Relaxed structures: Mg2ZnBN3

In Mg2ZnBN3, every Zn atom was replaced by Ca or Cd. Each began in the structure of Mg2ZnBN3, and the atoms and the lattice relaxed within its symmetry.

Mg2ZnBN3 (P63/mmc), relaxed in PBEsol (VASP):
{"group": "P6_3/mmc", "cell": {"a": 3.436, "c": 16.53}, "sites": [["B", "2a", 0, 0, 0], ["Mg", "4f", "1/3", "2/3", 0.123], ["N", "2c", "1/3", "2/3", 0.25], ["N", "4e", 0, 0, 0.0813], ["Zn", "2b", 0, 0, 0.25]]}

Mg2ZnBN3 (P63/mmc), relaxed in TM (VASP):
{"group": "P6_3/mmc", "cell": {"a": 3.442, "c": 16.459}, "sites": [["B", "2a", 0, 0, 0], ["Mg", "4f", "1/3", "2/3", 0.123], ["N", "2c", "1/3", "2/3", 0.25], ["N", "4e", 0, 0, 0.0816], ["Zn", "2b", 0, 0, 0.25]]}

Mg2ZnBN3 (P63/mmc), relaxed in B1WC (VASP):
{"group": "P6_3/mmc", "cell": {"a": 3.427, "c": 16.435}, "sites": [["B", "2a", 0, 0, 0], ["Mg", "4f", "1/3", "2/3", 0.1231], ["N", "2c", "1/3", "2/3", 0.25], ["N", "4e", 0, 0, 0.0812], ["Zn", "2b", 0, 0, 0.25]]}

Mg2ZnBN3 (P63/mmc), relaxed in AM05 (SIESTA):
{"group": "P6_3/mmc", "cell": {"a": 3.451, "c": 16.603}, "sites": [["B", "2a", 0, 0, 0], ["Mg", "4f", "1/3", "2/3", 0.1231], ["N", "2c", "1/3", "2/3", 0.25], ["N", "4e", 0, 0, 0.0819], ["Zn", "2b", 0, 0, 0.25]]}

Mg2CaBN3 (P63/mmc), relaxed in PBEsol (VASP):
{"group": "P6_3/mmc", "cell": {"a": 3.826, "c": 15.69}, "sites": [["B", "2a", 0, 0, 0], ["Ca", "2b", 0, 0, 0.25], ["Mg", "4f", "1/3", "2/3", 0.1208], ["N", "2c", "1/3", "2/3", 0.25], ["N", "4e", 0, 0, 0.0862]]}

Mg2CaBN3 (P63/mmc), relaxed in TM (VASP):
{"group": "P6_3/mmc", "cell": {"a": 3.838, "c": 15.679}, "sites": [["B", "2a", 0, 0, 0], ["Ca", "2b", 0, 0, 0.25], ["Mg", "4f", "1/3", "2/3", 0.1206], ["N", "2c", "1/3", "2/3", 0.25], ["N", "4e", 0, 0, 0.0862]]}

Mg2CdBN3 (P63/mmc), relaxed in PBEsol (VASP):
{"group": "P6_3/mmc", "cell": {"a": 3.669, "c": 16.393}, "sites": [["B", "2a", 0, 0, 0], ["Cd", "2b", 0, 0, 0.25], ["Mg", "4f", "1/3", "2/3", 0.1214], ["N", "2c", "1/3", "2/3", 0.25], ["N", "4e", 0, 0, 0.0823]]}

Mg2CdBN3 (P63/mmc), relaxed in TM (VASP):
{"group": "P6_3/mmc", "cell": {"a": 3.68, "c": 16.331}, "sites": [["B", "2a", 0, 0, 0], ["Cd", "2b", 0, 0, 0.25], ["Mg", "4f", "1/3", "2/3", 0.1213], ["N", "2c", "1/3", "2/3", 0.25], ["N", "4e", 0, 0, 0.0826]]}

Mg2CdBN3 (P63/mmc), relaxed in B1WC (VASP):
{"group": "P6_3/mmc", "cell": {"a": 3.661, "c": 16.312}, "sites": [["B", "2a", 0, 0, 0], ["Cd", "2b", 0, 0, 0.25], ["Mg", "4f", "1/3", "2/3", 0.1221], ["N", "2c", "1/3", "2/3", 0.25], ["N", "4e", 0, 0, 0.0822]]}

Mg2CdBN3 (P63/mmc), relaxed in AM05 (SIESTA):
{"group": "P6_3/mmc", "cell": {"a": 3.692, "c": 16.461}, "sites": [["B", "2a", 0, 0, 0], ["Cd", "2b", 0, 0, 0.25], ["Mg", "4f", "1/3", "2/3", 0.1214], ["N", "2c", "1/3", "2/3", 0.25], ["N", "4e", 0, 0, 0.083]]}

Mg2CdBN3 (P63/mmc), held on the lattice of Mg2ZnBN3, relaxed in PBEsol (VASP):
{"group": "P6_3/mmc", "cell": {"a": 3.436, "c": 16.529}, "sites": [["B", "2a", 0, 0, 0], ["Cd", "2b", 0, 0, 0.25], ["Mg", "4f", "1/3", "2/3", 0.1216], ["N", "2c", "1/3", "2/3", 0.25], ["N", "4e", 0, 0, 0.081]]}

Mg2CdBN3 (P63/mmc), held on the lattice of Mg2ZnBN3, relaxed in TM (VASP):
{"group": "P6_3/mmc", "cell": {"a": 3.442, "c": 16.459}, "sites": [["B", "2a", 0, 0, 0], ["Cd", "2b", 0, 0, 0.25], ["Mg", "4f", "1/3", "2/3", 0.1216], ["N", "2c", "1/3", "2/3", 0.25], ["N", "4e", 0, 0, 0.0813]]}
